Relaxed structures from a DFT study of interstitial H near the interface of Si3N4 on Si(001)

They can include metastable forms and reference structures, such as a clean host or a free molecule. Learned potentials proposed many of the starting structures, and made any amorphous part.

A periodic cell (H19N72Si163, charge +1), relaxed in r2SCAN:
254
Lattice="11.5491 0 0 0 11.5491 0 0.5542 0.4135 28.1478" pbc="T T T"
N 6.876 3.517 0.031
H 7.792 6.861 0.023
N 11.412 5.05 0.106
Si 6.56 8.961 0.078
N 6.542 10.65 0.118
H 0.164 5.983 0.358
N 4.05 3.93 0.459
N 4.161 0.233 0.57
Si 9.729 0.457 0.805
Si 9.928 4.567 0.975
Si 9.735 8.474 0.976
Si 2.49 3.468 1.152
Si 5.655 3.798 1.216
Si 2.548 11.516 1.23
Si 2.817 7.728 1.328
Si 5.644 11.427 1.425
Si 5.209 7.834 1.562
Si 9.97 2.377 2.215
Si 2.136 5.668 2.352
Si 9.776 6.393 2.377
Si 5.894 5.806 2.514
Si 9.648 10.208 2.487
Si 5.995 1.924 2.588
Si 2.168 9.639 2.575
Si 2.265 1.803 2.699
Si 5.723 9.685 2.936
Si 8.042 2.166 3.728
Si 0.19 6.053 3.705
Si 0.202 2.15 3.788
Si 7.88 6.056 3.776
Si 0.109 9.886 3.774
Si 3.975 5.771 3.894
Si 7.834 9.854 3.953
Si 4.142 1.928 4.057
Si 3.843 9.737 4.223
Si 0.186 4.107 5.113
Si 7.935 4.082 5.12
Si 0.172 7.925 5.144
Si 0.169 0.227 5.198
Si 7.9 0.274 5.229
Si 7.858 7.892 5.245
Si 4.048 3.925 5.304
Si 3.953 7.702 5.321
Si 4.007 0.122 5.498
Si 9.832 4.06 6.521
Si 9.813 0.18 6.605
Si 2.065 4.031 6.566
Si 6.023 4.03 6.561
Si 2.025 7.846 6.616
Si 5.934 7.84 6.601
Si 9.814 7.86 6.557
Si 2.016 0.203 6.693
Si 6.016 0.186 6.686
Si 9.815 2.151 7.92
Si 9.816 5.95 7.94
Si 5.981 2.147 7.982
Si 2.041 2.153 7.989
Si 2.057 5.931 7.962
Si 5.97 5.931 7.959
Si 2.069 9.766 7.978
Si 5.974 9.756 7.977
Si 9.81 9.769 7.955
Si 7.912 2.149 9.319
Si 4.011 2.154 9.296
Si 7.889 5.947 9.313
Si 11.714 5.931 9.34
Si 4.011 5.955 9.287
Si 7.887 9.738 9.342
Si 4.021 9.773 9.308
Si 11.689 2.15 9.352
Si 11.719 9.744 9.355
Si 4.019 0.184 10.596
Si 7.894 0.182 10.604
Si 11.719 0.174 10.628
Si 4.001 4.068 10.682
Si 7.883 4.065 10.716
Si 11.718 4.059 10.745
Si 4.017 7.844 10.7
Si 7.874 7.817 10.741
Si 11.73 7.815 10.749
Si 5.952 0.221 11.922
Si 2.107 0.203 11.959
Si 5.917 4.082 12.044
Si 9.801 11.669 11.967
Si 2.114 4.076 12.098
Si 9.799 4.068 12.092
Si 2.123 7.828 12.123
Si 5.92 7.826 12.101
Si 9.798 7.779 12.108
Si 5.886 2.123 13.314
Si 9.808 2.055 13.267
Si 2.078 9.853 13.33
Si 5.978 9.868 13.277
Si 2.149 2.099 13.356
Si 9.799 9.754 13.352
Si 2.145 5.926 13.602
Si 5.884 5.908 13.56
Si 9.804 5.914 13.594
Si 7.856 2.014 14.531
Si 11.729 2.019 14.594
Si 4.049 10.019 14.575
Si 7.866 9.733 14.674
Si 11.711 9.773 14.711
Si 4.031 2.187 14.792
Si 7.813 5.839 14.92
Si 11.765 5.92 14.985
Si 4.03 5.92 15.116
Si 7.851 11.71 15.924
Si 4.125 8.215 15.973
Si 11.645 11.718 16.019
Si 4.017 0.277 16.132
Si 7.876 3.736 16.08
Si 11.723 3.788 16.097
Si 7.771 7.86 16.142
Si 11.845 7.972 16.242
Si 4.01 3.797 16.575
H 9.618 9.785 17.146
Si 9.685 0.668 17.283
Si 9.804 3.14 17.281
Si 9.744 8.293 17.295
Si 2.361 8.675 17.393
Si 6.034 11.686 17.391
Si 1.991 11.783 17.398
Si 5.913 8.522 17.464
Si 6.192 3.2 17.651
Si 1.818 3.305 17.725
N 6.072 10.121 18.189
N 2.107 10.242 18.263
N 6.302 1.53 18.466
N 1.619 1.637 18.484
N 2.778 7.435 18.556
N 5.672 7.367 18.743
H 6.397 6.656 18.803
N 9.818 3.96 18.889
N 1.35 4.52 18.942
H 11.584 7.173 18.914
H 6.806 10.081 18.906
N 6.683 4.296 18.971
N 4.035 5.098 19.435
Si 4.193 6.833 19.403
Si 9.92 11.146 19.405
Si 1.361 7.329 19.541
N 11.124 9.885 19.464
Si 9.825 8.693 19.6
Si 8.251 4.015 19.708
Si 11.344 4.238 19.747
Si 1.242 10.144 19.786
Si 0.776 1.366 20.043
N 8.743 10.052 20.125
Si 6.435 1.663 20.219
Si 5.386 4.295 20.185
N 10.656 0.864 20.254
H 10.037 1.666 20.323
Si 2.489 4.896 20.255
N 1.626 8.732 20.557
N 7.859 2.559 20.664
N 5.128 2.694 20.7
N 0.511 2.921 20.666
N 1.76 6.331 20.821
N 1.584 11.538 20.805
H 3.985 10.201 20.9
N 9.287 7.726 20.974
N 8.423 4.98 21.118
H 6.084 8.604 21.104
N 4.167 7.191 21.182
N 10.974 5.078 21.26
N 5.999 0.546 21.516
Si 2.585 7.728 21.527
H 6.581 5.724 21.638
Si 8.33 9.163 21.565
N 5.779 5.108 21.651
Si 9.591 6.118 21.67
N 6.609 9.196 21.749
N 3.113 4.381 21.81
N 3.981 10.393 21.904
Si 11.296 3.538 22.045
Si 4.903 1.791 22.148
Si 8.302 3.523 22.061
Si 4.304 5.724 22.203
Si 2.646 11.483 22.209
Si 5.698 10.562 22.294
N 3.195 1.57 22.385
H 11.579 8.684 22.401
N 9.825 2.834 22.458
Si 2.539 3.118 22.829
H 10.972 11.491 22.752
N 11.313 7.96 23.058
N 2.414 8.092 23.113
N 0.855 3.055 23.22
N 8.965 9.456 23.219
N 9.298 6.378 23.412
N 7.75 3.971 23.624
Si 9.702 1.753 23.739
N 10.762 11.759 23.722
N 8.257 0.845 23.789
N 5.491 2.071 23.812
Si 9.828 8.018 23.838
N 2.018 10.844 23.768
N 4.218 5.976 23.91
Si 1.117 7.436 23.935
H 6.878 3.584 23.967
N 6.071 10.827 24.005
N 1.362 5.795 24.102
H 4.432 7.976 24.195
Si 9.084 10.911 24.175
Si 2.652 9.266 24.31
Si 6.621 0.886 24.431
N 3.098 3.542 24.377
Si 8.346 5.367 24.477
H 0.604 5.308 24.576
Si 2.838 5.22 24.745
N 4.291 8.856 24.682
Si 0.813 11.604 24.777
Si 0.527 2.807 24.867
N 7.034 6.372 24.912
Si 5.482 5.711 25.029
N 10.377 2.445 25.07
Si 4.487 2.822 25.076
N 1.402 8.455 25.324
Si 5.555 9.782 25.297
N 1.359 1.51 25.52
N 10.092 8.372 25.555
N 5.267 4.178 25.771
N 11.923 4.123 25.922
N 8.786 10.778 25.853
N 9.078 4.848 25.97
N 11.825 10.748 26.093
N 6.613 1.014 26.168
Si 10.267 3.682 26.198
Si 11.653 9.052 26.247
N 3.965 1.76 26.321
N 6.97 8.846 26.314
Si 8.807 9.171 26.388
N 2.821 5.335 26.484
Si 6.757 7.095 26.488
N 4.74 10.608 26.509
N 5.176 6.546 26.593
Si 5.068 0.649 27.004
Si 2.345 1.73 26.953
H 4.052 10.066 27.016
Si 8.01 11.924 27.035
Si 4.449 5.07 27.077
Si 1.416 4.594 27.174
H 10.192 3.23 27.582
Si 8.6 5.061 27.664
N 7.812 6.566 27.685
Si 11.989 11.1 27.799
N 9.068 1.295 27.876
N 2.065 3.189 27.933
H 2.996 8.328 28.042
N 11.597 9.28 27.998
N 2.05 11.876 27.964
H 7.763 2.96 28.128
N 8.841 8.999 28.091

A periodic cell (H19N72Si163, charge +1), relaxed in r2SCAN:
254
Lattice="11.5491 0 0 0 11.5491 0 0.5542 0.4135 28.1478" pbc="T T T"
N 6.854 3.524 0.025
N 11.392 5.021 0.094
Si 6.57 8.943 0.059
N 6.559 10.631 0.123
H 0.113 5.977 0.294
N 4.038 3.93 0.482
N 4.16 0.207 0.578
Si 9.718 0.45 0.805
Si 9.915 4.55 0.985
Si 9.722 8.459 0.977
Si 2.478 3.453 1.162
Si 5.646 3.791 1.227
Si 2.551 11.509 1.247
Si 2.814 7.72 1.329
Si 5.65 11.407 1.421
Si 5.211 7.824 1.55
Si 9.967 2.362 2.223
Si 2.124 5.661 2.35
Si 9.765 6.383 2.379
Si 5.888 5.802 2.516
Si 9.632 10.198 2.486
Si 5.995 1.91 2.586
Si 2.164 9.629 2.583
Si 2.267 1.795 2.714
Si 5.72 9.669 2.934
Si 8.037 2.157 3.731
Si 0.181 6.051 3.704
Si 0.2 2.143 3.794
Si 7.873 6.047 3.779
Si 0.099 9.879 3.771
Si 3.966 5.767 3.892
Si 7.827 9.844 3.958
Si 4.146 1.925 4.062
Si 3.842 9.729 4.224
Si 0.181 4.105 5.114
Si 7.929 4.075 5.121
Si 0.164 7.922 5.144
Si 0.163 0.219 5.198
Si 7.893 0.266 5.23
Si 7.853 7.884 5.247
Si 4.045 3.923 5.306
Si 3.948 7.695 5.322
Si 4.005 0.116 5.498
Si 9.827 4.057 6.52
Si 9.808 0.177 6.605
Si 2.061 4.029 6.566
Si 6.019 4.029 6.563
Si 2.018 7.844 6.615
Si 5.929 7.836 6.603
Si 9.809 7.857 6.557
Si 2.011 0.199 6.691
Si 6.012 0.183 6.688
Si 9.81 2.149 7.918
Si 9.811 5.947 7.939
Si 5.975 2.146 7.981
Si 2.036 2.151 7.987
Si 2.051 5.931 7.962
Si 5.966 5.93 7.961
Si 2.064 9.765 7.976
Si 5.97 9.753 7.976
Si 9.804 9.766 7.954
Si 4.005 2.155 9.294
Si 7.908 2.15 9.317
Si 7.886 5.948 9.313
Si 11.708 5.933 9.34
Si 4.006 5.957 9.285
Si 7.882 9.739 9.341
Si 4.017 9.774 9.305
Si 11.684 2.151 9.351
Si 11.714 9.745 9.354
Si 4.015 0.185 10.592
Si 7.889 0.184 10.601
Si 11.712 0.176 10.626
Si 3.996 4.071 10.678
Si 7.879 4.067 10.714
Si 11.712 4.061 10.743
Si 4.012 7.847 10.697
Si 7.871 7.819 10.739
Si 11.722 7.819 10.748
Si 5.948 0.224 11.918
Si 2.102 0.205 11.953
Si 5.912 4.088 12.038
Si 9.795 11.672 11.966
Si 2.109 4.082 12.094
Si 9.793 4.073 12.092
Si 2.117 7.835 12.118
Si 5.916 7.832 12.096
Si 9.792 7.788 12.11
Si 2.144 2.104 13.346
Si 5.883 2.13 13.306
Si 9.804 2.06 13.265
Si 2.071 9.858 13.328
Si 5.975 9.873 13.274
Si 9.791 9.762 13.358
Si 2.137 5.936 13.595
Si 5.881 5.917 13.553
Si 9.799 5.921 13.593
Si 7.851 2.019 14.526
Si 11.728 2.023 14.588
Si 4.045 10.024 14.566
Si 7.855 9.746 14.681
Si 11.706 9.784 14.712
Si 4.026 2.189 14.78
Si 7.806 5.853 14.918
Si 11.762 5.931 14.982
Si 4.026 5.936 15.103
Si 7.84 11.727 15.932
Si 4.12 8.227 15.973
Si 11.643 11.73 16.02
Si 4.014 0.281 16.12
Si 7.875 3.746 16.07
Si 11.724 3.797 16.084
Si 7.766 7.872 16.148
Si 11.836 7.982 16.242
Si 3.996 3.813 16.545
H 9.611 9.795 17.14
Si 9.682 0.682 17.281
Si 9.807 3.154 17.268
Si 9.738 8.305 17.303
Si 2.352 8.689 17.387
Si 6.017 11.707 17.396
Si 1.997 11.794 17.39
Si 5.906 8.544 17.465
Si 6.169 3.216 17.62
Si 1.818 3.317 17.715
N 6.071 10.141 18.198
N 2.117 10.255 18.258
N 6.248 1.566 18.474
N 1.651 1.653 18.477
N 2.767 7.442 18.552
H 6.361 6.649 18.754
N 5.661 7.388 18.757
N 9.825 4.013 18.86
N 6.661 4.351 18.937
N 1.35 4.541 18.931
H 11.575 7.179 18.909
H 6.834 10.106 18.887
Si 4.172 6.859 19.397
N 11.137 9.892 19.439
Si 9.938 11.161 19.393
N 4.027 5.122 19.464
Si 1.348 7.34 19.539
Si 8.249 4.07 19.644
Si 9.826 8.715 19.607
Si 11.344 4.254 19.75
Si 1.248 10.161 19.783
Si 0.807 1.375 20.037
Si 5.37 4.305 20.118
N 8.76 10.083 20.126
N 10.694 0.882 20.202
Si 6.454 1.692 20.223
H 10.07 1.67 20.339
Si 2.456 4.899 20.266
N 1.631 8.743 20.547
N 7.892 2.598 20.571
N 0.539 2.937 20.65
N 5.207 2.779 20.792
N 1.748 6.343 20.823
H 4.029 10.293 20.848
N 1.606 11.543 20.804
H 6.184 8.761 20.933
N 9.301 7.756 20.98
N 8.393 5.029 21.083
N 4.155 7.172 21.189
N 10.954 5.056 21.271
N 6.002 0.57 21.499
Si 2.571 7.752 21.528
H 6.425 6.003 21.562
Si 8.37 9.222 21.601
N 5.785 5.219 21.679
Si 9.602 6.151 21.681
N 6.639 9.221 21.722
N 3.092 4.383 21.821
Si 8.413 3.538 21.948
N 4.005 10.397 21.866
Si 11.289 3.479 22.043
Si 4.912 1.787 22.182
Si 4.173 5.749 22.242
Si 2.667 11.47 22.224
N 3.198 1.579 22.347
H 6.241 4.574 22.325
Si 5.715 10.568 22.29
N 9.845 2.724 22.384
H 11.601 8.757 22.496
H 11.037 11.564 22.801
Si 2.523 3.096 22.85
N 11.318 7.955 23.05
N 2.426 8.068 23.121
N 0.846 3.035 23.223
N 8.977 9.53 23.233
N 9.289 6.411 23.412
N 8.005 3.8 23.64
N 5.462 2.038 23.83
Si 9.829 8.077 23.836
N 2.115 10.834 23.8
N 10.905 11.513 23.811
N 8.232 0.93 23.851
Si 9.119 2.39 23.899
N 4.219 5.924 23.933
Si 1.115 7.423 23.942
N 6.062 10.817 23.996
N 1.367 5.778 24.097
H 4.461 7.926 24.218
Si 9.244 11.068 24.183
Si 2.683 9.243 24.325
N 3.1 3.517 24.384
Si 6.603 0.869 24.455
H 0.599 5.268 24.526
Si 8.397 5.315 24.468
N 4.32 8.817 24.681
Si 11.994 2.733 24.847
Si 2.819 5.183 24.778
Si 0.813 11.531 24.777
N 7.037 6.28 24.874
N 10.285 2.505 25.067
Si 4.476 2.783 25.094
Si 5.49 5.637 25.053
N 1.419 8.428 25.329
Si 5.575 9.76 25.288
N 1.307 1.477 25.533
N 10.108 8.388 25.555
N 5.239 4.133 25.81
N 11.952 4.076 25.906
N 8.818 10.828 25.855
N 9.104 4.858 25.996
N 11.902 10.705 26.148
N 6.586 0.997 26.191
N 3.933 1.715 26.323
Si 10.309 3.712 26.252
N 6.992 8.831 26.269
Si 11.675 9.028 26.271
Si 6.778 7.074 26.443
Si 8.828 9.216 26.358
N 2.815 5.332 26.506
N 4.752 10.567 26.514
N 5.199 6.516 26.581
Si 5.045 0.616 27.011
Si 2.312 1.704 26.952
H 4.061 10.015 27.004
Si 8.012 11.928 27.039
Si 4.443 5.059 27.098
Si 1.413 4.563 27.177
H 10.257 3.239 27.63
Si 8.583 5.068 27.678
N 7.807 6.576 27.673
Si 12.004 11.068 27.832
N 9.046 1.322 27.898
N 2.062 3.17 27.943
H 2.991 8.32 28.045
N 11.609 9.239 28.032
N 2.044 11.871 27.999
H 7.748 2.969 28.122
H 8.396 7.303 28.07
N 8.848 8.993 28.065

A periodic cell (H19N72Si163, net moment 1 μB), relaxed in r2SCAN:
254
Lattice="11.5491 0 0 0 11.5491 0 0.5542 0.4135 28.1478" pbc="T T T"
N 6.872 3.532 0.03
Si 6.563 8.945 0.036
N 11.411 5.021 0.091
N 6.562 10.635 0.128
H 0.116 5.985 0.271
N 4.04 3.955 0.473
N 4.157 0.217 0.578
Si 9.714 0.454 0.797
Si 9.934 4.554 0.983
Si 9.719 8.465 0.969
Si 2.49 3.46 1.143
Si 5.643 3.803 1.21
Si 2.548 11.514 1.243
Si 2.818 7.719 1.326
Si 5.648 11.412 1.416
Si 5.214 7.83 1.542
Si 9.97 2.365 2.22
Si 2.127 5.66 2.345
Si 9.773 6.388 2.377
Si 5.889 5.807 2.509
Si 9.631 10.201 2.484
Si 5.993 1.919 2.573
Si 2.165 9.631 2.578
Si 2.269 1.805 2.704
Si 5.717 9.673 2.93
Si 8.036 2.16 3.724
Si 0.187 6.055 3.703
Si 0.203 2.145 3.79
Si 7.876 6.049 3.772
Si 0.1 9.88 3.768
Si 3.969 5.769 3.888
Si 7.825 9.845 3.954
Si 4.148 1.928 4.054
Si 3.842 9.73 4.222
Si 0.182 4.107 5.111
Si 7.93 4.077 5.117
Si 0.167 7.924 5.144
Si 0.166 0.221 5.195
Si 7.894 0.268 5.226
Si 7.854 7.884 5.243
Si 4.047 3.925 5.301
Si 3.95 7.696 5.32
Si 4.006 0.12 5.493
Si 9.828 4.057 6.518
Si 9.809 0.177 6.601
Si 2.063 4.029 6.563
Si 6.02 4.029 6.56
Si 2.022 7.844 6.614
Si 5.931 7.835 6.6
Si 9.81 7.857 6.555
Si 2.013 0.2 6.689
Si 6.013 0.183 6.685
Si 9.811 2.149 7.917
Si 9.812 5.947 7.938
Si 5.977 2.145 7.98
Si 2.038 2.151 7.986
Si 2.053 5.929 7.96
Si 5.968 5.929 7.96
Si 2.067 9.765 7.976
Si 5.972 9.753 7.974
Si 9.806 9.767 7.953
Si 7.909 2.148 9.317
Si 11.686 2.149 9.349
Si 4.007 2.153 9.294
Si 7.887 5.946 9.313
Si 11.711 5.93 9.339
Si 4.008 5.954 9.286
Si 7.884 9.737 9.341
Si 4.019 9.772 9.306
Si 11.716 9.743 9.352
Si 4.016 0.183 10.594
Si 7.891 0.181 10.603
Si 11.715 0.173 10.626
Si 3.998 4.068 10.681
Si 7.88 4.064 10.716
Si 11.715 4.059 10.743
Si 4.014 7.844 10.698
Si 7.871 7.816 10.741
Si 11.726 7.815 10.747
Si 5.949 0.22 11.921
Si 2.103 0.202 11.956
Si 5.914 4.083 12.043
Si 9.798 11.668 11.966
Si 2.111 4.077 12.097
Si 9.797 4.069 12.092
Si 2.119 7.829 12.121
Si 5.917 7.827 12.1
Si 9.796 7.781 12.109
Si 5.882 2.123 13.312
Si 9.807 2.055 13.266
Si 2.074 9.854 13.33
Si 5.975 9.869 13.277
Si 2.147 2.099 13.352
Si 9.796 9.756 13.355
Si 2.141 5.929 13.602
Si 5.881 5.911 13.56
Si 9.803 5.915 13.594
Si 7.854 2.014 14.526
Si 11.729 2.02 14.592
Si 4.046 10.02 14.573
Si 7.862 9.736 14.677
Si 11.708 9.776 14.714
Si 4.026 2.189 14.79
Si 7.81 5.844 14.919
Si 11.764 5.923 14.987
Si 4.027 5.924 15.116
Si 7.85 11.716 15.924
Si 4.122 8.22 15.975
Si 11.645 11.723 16.021
Si 4.015 0.279 16.129
Si 7.871 3.737 16.072
Si 11.724 3.789 16.095
Si 7.771 7.864 16.147
Si 11.842 7.977 16.246
Si 4 3.801 16.571
H 9.615 9.786 17.131
Si 9.686 0.677 17.283
Si 9.802 3.151 17.274
Si 9.743 8.297 17.306
Si 2.361 8.679 17.399
Si 6.031 11.697 17.391
Si 1.993 11.786 17.403
Si 5.909 8.528 17.466
Si 6.178 3.211 17.638
Si 1.815 3.306 17.732
N 6.073 10.129 18.185
N 2.114 10.247 18.263
N 6.289 1.547 18.458
N 1.629 1.639 18.485
N 2.774 7.434 18.552
N 5.662 7.372 18.741
H 6.384 6.659 18.795
N 9.815 3.999 18.864
N 6.659 4.332 18.936
N 1.348 4.523 18.94
H 11.588 7.182 18.909
H 6.805 10.093 18.905
N 4.024 5.098 19.428
Si 4.185 6.832 19.408
N 11.136 9.893 19.444
Si 9.93 11.156 19.401
Si 1.361 7.334 19.547
Si 9.827 8.715 19.609
Si 8.237 4.073 19.657
Si 11.341 4.247 19.75
Si 1.249 10.149 19.796
Si 0.785 1.365 20.054
N 8.75 10.077 20.116
N 10.668 0.87 20.235
Si 6.43 1.683 20.218
Si 5.377 4.302 20.177
Si 2.482 4.893 20.265
H 10.048 1.661 20.371
N 7.844 2.622 20.609
N 1.64 8.734 20.556
N 5.125 2.707 20.705
N 0.501 2.924 20.655
N 1.756 6.332 20.821
N 1.594 11.535 20.814
H 4.013 10.259 20.869
N 9.308 7.764 20.982
H 6.136 8.659 21.038
N 8.408 5.058 21.072
N 4.167 7.174 21.182
N 10.967 5.072 21.258
N 6.006 0.559 21.507
Si 2.592 7.726 21.534
N 5.793 5.119 21.639
H 6.521 5.819 21.575
Si 8.358 9.217 21.595
Si 9.618 6.157 21.669
N 6.633 9.215 21.734
N 3.105 4.371 21.811
N 3.998 10.396 21.881
Si 11.268 3.502 22.044
Si 8.314 3.601 21.973
Si 4.895 1.791 22.157
Si 4.298 5.708 22.221
Si 2.662 11.472 22.233
Si 5.71 10.565 22.294
N 3.181 1.575 22.363
N 9.789 2.819 22.408
H 11.633 8.792 22.501
Si 2.521 3.11 22.842
H 11.035 11.559 22.799
N 11.334 7.99 23.044
N 2.429 8.073 23.12
N 0.832 3.039 23.215
N 8.978 9.543 23.223
N 9.341 6.42 23.406
N 7.99 3.839 23.699
N 5.446 2.022 23.82
H 6.366 4.351 23.845
Si 9.845 8.098 23.822
N 2.109 10.832 23.809
N 10.899 11.527 23.809
N 8.223 0.943 23.856
Si 9.111 2.4 23.913
N 4.242 5.944 23.924
Si 1.12 7.425 23.935
N 6.058 10.807 24.006
N 1.375 5.783 24.09
Si 9.237 11.077 24.179
H 4.429 7.864 24.33
Si 2.687 9.239 24.323
Si 6.586 0.864 24.45
N 3.092 3.527 24.382
H 0.622 5.27 24.539
Si 8.458 5.374 24.498
Si 2.856 5.215 24.75
N 4.314 8.806 24.702
Si 11.994 2.742 24.838
Si 0.808 11.533 24.775
Si 5.604 5.489 24.928
N 7.109 6.322 24.904
N 10.281 2.511 25.077
Si 4.458 2.768 25.086
N 1.417 8.427 25.33
Si 5.571 9.747 25.296
N 1.293 1.48 25.534
N 10.107 8.396 25.549
N 5.234 4.074 25.853
N 11.96 4.078 25.902
N 8.815 10.832 25.852
N 9.147 4.887 26.021
N 11.895 10.708 26.147
N 6.578 0.994 26.19
N 3.913 1.683 26.306
Si 10.326 3.715 26.265
N 6.991 8.834 26.287
Si 11.675 9.029 26.264
Si 6.77 7.059 26.44
Si 8.824 9.218 26.352
N 2.821 5.346 26.488
N 5.223 6.477 26.527
N 4.766 10.555 26.537
Si 2.305 1.704 26.944
Si 5.038 0.612 27.006
H 4.04 10.017 26.991
Si 8.006 11.931 27.034
Si 4.456 5.072 27.062
Si 1.433 4.573 27.156
H 10.281 3.243 27.645
Si 8.594 5.089 27.691
N 7.797 6.583 27.7
Si 11.998 11.068 27.828
N 9.04 1.327 27.895
N 2.072 3.176 27.933
H 2.991 8.315 28.043
N 11.609 9.241 28.031
N 2.034 11.875 28.003
H 7.762 2.977 28.124
H 8.392 7.313 28.08
N 8.85 9.003 28.062
